Relaxed point defects in As6Se5O4 (Pmn21)

Each is one defect in a periodic cell, named by the atoms that it adds and removes. Nearby atoms may have rearranged, and its site needn't be the most stable one. Unless it was free, the lattice is the bulk crystal's, which may come from another functional.

Zr in place of one As atom (As47O32Se40Zr, charge -1), relaxed in HSE06:
120
Lattice="0 5.5962 -8.9939 0 5.5962 8.9939 27.5337 0 0" pbc="T T T"
Zr 6.937 6.18 -8.01
O 20.59 4.99 -7.695
As 12.478 6.633 -6.757
As 15.018 6.654 -6.826
Se 12.006 4.177 -6.541
Se 15.455 4.23 -6.483
Se 23.969 4.541 -6.499
Se 3.653 4.685 -6.513
Se 0.039 4.987 -6.395
O 18.591 4.526 -6.053
As 20.366 4.536 -5.983
O 8.94 4.094 -5.853
As 7.186 4.064 -5.775
O 6.976 5.938 -5.651
O 20.595 6.246 -5.434
As 17.236 4.331 -4.873
As 1.879 4.695 -4.861
As 25.726 4.659 -4.852
As 10.397 4.15 -4.765
Se 10.306 6.57 -4.223
Se 17.166 6.717 -4.216
Se 25.664 7.044 -4.233
Se 1.902 7.058 -4.168
As 6.837 6.65 -3.97
O 5.056 6.808 -3.979
O 22.555 6.819 -3.81
Se 13.711 6.526 -3.721
As 20.758 6.7 -3.719
O 6.938 5.002 -3.274
O 20.659 4.982 -3.178
As 3.791 6.968 -2.684
As 23.874 6.966 -2.612
As 11.802 6.562 -2.276
As 15.661 6.582 -2.305
Se 3.639 4.553 -2.09
Se 23.997 4.536 -2.042
Se 0.03 4.779 -1.875
Se 15.639 4.16 -1.819
Se 15.703 9.787 -1.811
Se 11.861 4.18 -1.686
As 6.827 9.697 -1.653
Se 11.687 9.82 -1.668
O 18.705 4.443 -1.529
As 20.474 4.504 -1.462
As 7.066 4.554 -1.532
O 8.833 4.556 -1.527
O 8.595 9.641 -1.546
O 18.835 9.835 -1.548
As 20.585 10.002 -1.501
O 6.847 6.268 -1.019
O 20.631 6.229 -0.928
As 1.918 4.677 -0.382
As 25.704 4.633 -0.328
As 1.906 10.321 -0.314
As 25.718 10.27 -0.302
As 17.456 4.173 -0.243
As 10.007 4.265 -0.167
As 9.781 9.869 -0.19
As 17.55 9.988 -0.245
Se 17.549 1.164 0.112
Se 13.703 1.162 0.209
Se 2.093 1.548 0.215
Se 25.668 7.034 0.247
Se 1.928 7.1 0.157
Se 9.495 1.12 0.333
Se 25.646 1.459 0.302
Se 13.755 6.562 0.429
Se 17.391 6.664 0.357
Se 10.114 6.69 0.465
As 20.708 1.095 0.687
O 22.534 1.215 0.725
As 6.77 6.73 0.706
O 4.978 6.811 0.673
O 22.57 6.766 0.699
As 20.772 6.691 0.788
O 6.949 5.011 1.248
O 5.315 1.672 1.257
O 20.613 4.971 1.316
O 6.965 9.865 1.47
As 3.652 7.044 1.846
As 23.829 1.373 1.914
As 23.889 6.954 1.887
As 3.72 1.578 2.038
As 11.961 6.618 2.043
As 15.617 6.657 1.987
Se 11.943 4.167 2.539
Se 23.97 4.534 2.478
Se 3.57 4.622 2.475
Se 15.549 4.258 2.579
Se 0.007 4.868 2.581
O 8.826 4.262 2.969
As 7.063 4.495 2.963
O 18.649 4.454 2.997
As 20.424 4.487 3.032
O 7.003 6.205 3.557
O 20.644 6.203 3.565
As 25.711 4.636 4.145
As 1.826 4.677 4.143
As 10.18 4.173 4.168
As 17.315 4.292 4.212
Se 25.685 7.031 4.732
Se 1.883 7.073 4.725
Se 10.196 6.592 4.777
Se 17.245 6.693 4.828
O 4.992 6.745 5.102
Se 13.688 6.332 5.161
O 22.587 6.818 5.187
As 6.767 6.539 5.298
As 20.795 6.637 5.292
O 6.783 4.78 5.677
O 20.745 4.901 5.77
As 3.688 6.959 6.318
As 23.909 6.967 6.376
As 11.805 6.561 6.611
As 15.648 6.578 6.679
Se 3.543 4.55 6.91
Se 24.028 4.549 6.967
Se 0.044 4.984 7.177
O 20.757 6.142 7.991
O 6.512 5.651 8.149
